Relaxed point defects in BaGe4O9 (C2)

Each is one defect in a periodic cell, named by the atoms that it adds and removes. Nearby atoms may have rearranged, and its site needn't be the most stable one. Unless it was free, the lattice is the bulk crystal's, which may come from another functional.

One O vacancy (Ba5Ge20O44), relaxed in HSE06:
69
Lattice="-9.3481 0 4.1016 -9.1717 5.8724 -4.3003 -9.1717 -5.8724 -4.3003" pbc="T T T"
O -14.179 -0.98 -6.532
Ge -15.666 -0.001 -6.436
O -17.132 -0.944 -6.326
Ge -13.886 3.355 -5.697
O -11.774 -2.278 -5.017
O -22.732 0.868 -5.038
O -15.357 0.894 -4.971
Ba -20.172 0.059 -4.506
Ba -12.883 0.099 -4.387
Ge -16.548 2.205 -4.364
Ge -12.873 -3.692 -4.338
O -16.615 -3.013 -4.3
O -9.153 -3.024 -4.285
O -12.874 2.825 -4.342
Ba -9.166 -5.759 -4.244
O -21.389 -2.256 -3.76
O -25.181 0.881 -3.828
O -17.756 0.898 -3.74
O -10.345 0.92 -3.687
O -17.646 3.611 -3.676
O -10.285 3.569 -3.687
O -13.941 -2.282 -3.631
Ge -19.284 3.378 -3.154
Ge -15.561 -2.541 -3.005
Ge -11.871 3.316 -2.971
Ge -8.124 -2.52 -2.93
O -19.335 -3.757 -2.768
O -23.009 2.132 -2.802
O -11.912 -3.777 -2.715
O -15.615 2.124 -2.704
O -12.375 4.892 -2.358
O -16.045 -0.957 -2.318
O -8.641 -0.929 -2.327
Ge -17.512 0.014 -2.272
Ge -13.835 -5.851 -2.222
O -18.99 -0.957 -2.169
O -11.601 -0.972 -2.176
Ge -10.138 0.008 -2.216
O -15.311 4.906 -2.083
O -19.559 2.13 -1.961
O -15.72 -3.759 -1.767
O -12.08 2.089 -1.771
O -8.348 -3.722 -1.699
O -4.64 2.108 -1.674
Ge -19.52 -2.536 -1.553
Ge -8.389 3.142 -1.604
Ge -12.142 -2.537 -1.532
Ge -15.832 3.328 -1.48
O -13.696 -2.27 -0.811
O -17.352 0.93 -0.778
O -17.447 3.568 -0.825
O -10.016 3.553 -0.836
O -6.3 -2.247 -0.722
O -9.89 0.859 -0.737
O -2.48 0.868 -0.633
Ge -18.656 2.214 -0.401
O -11.063 -3.023 -0.218
Ba -14.762 0.095 -0.165
Ge -14.788 -3.694 -0.131
Ge -11.087 2.224 -0.135
O -14.862 2.819 -0.095
Ba -7.425 0.141 0.023
O -15.873 -2.264 0.538
O -12.298 0.888 0.472
O -4.907 0.853 0.576
Ge -13.795 3.348 1.225
O -10.598 -0.955 1.852
Ge -12.062 0.046 1.965
O -13.519 -0.959 2.064
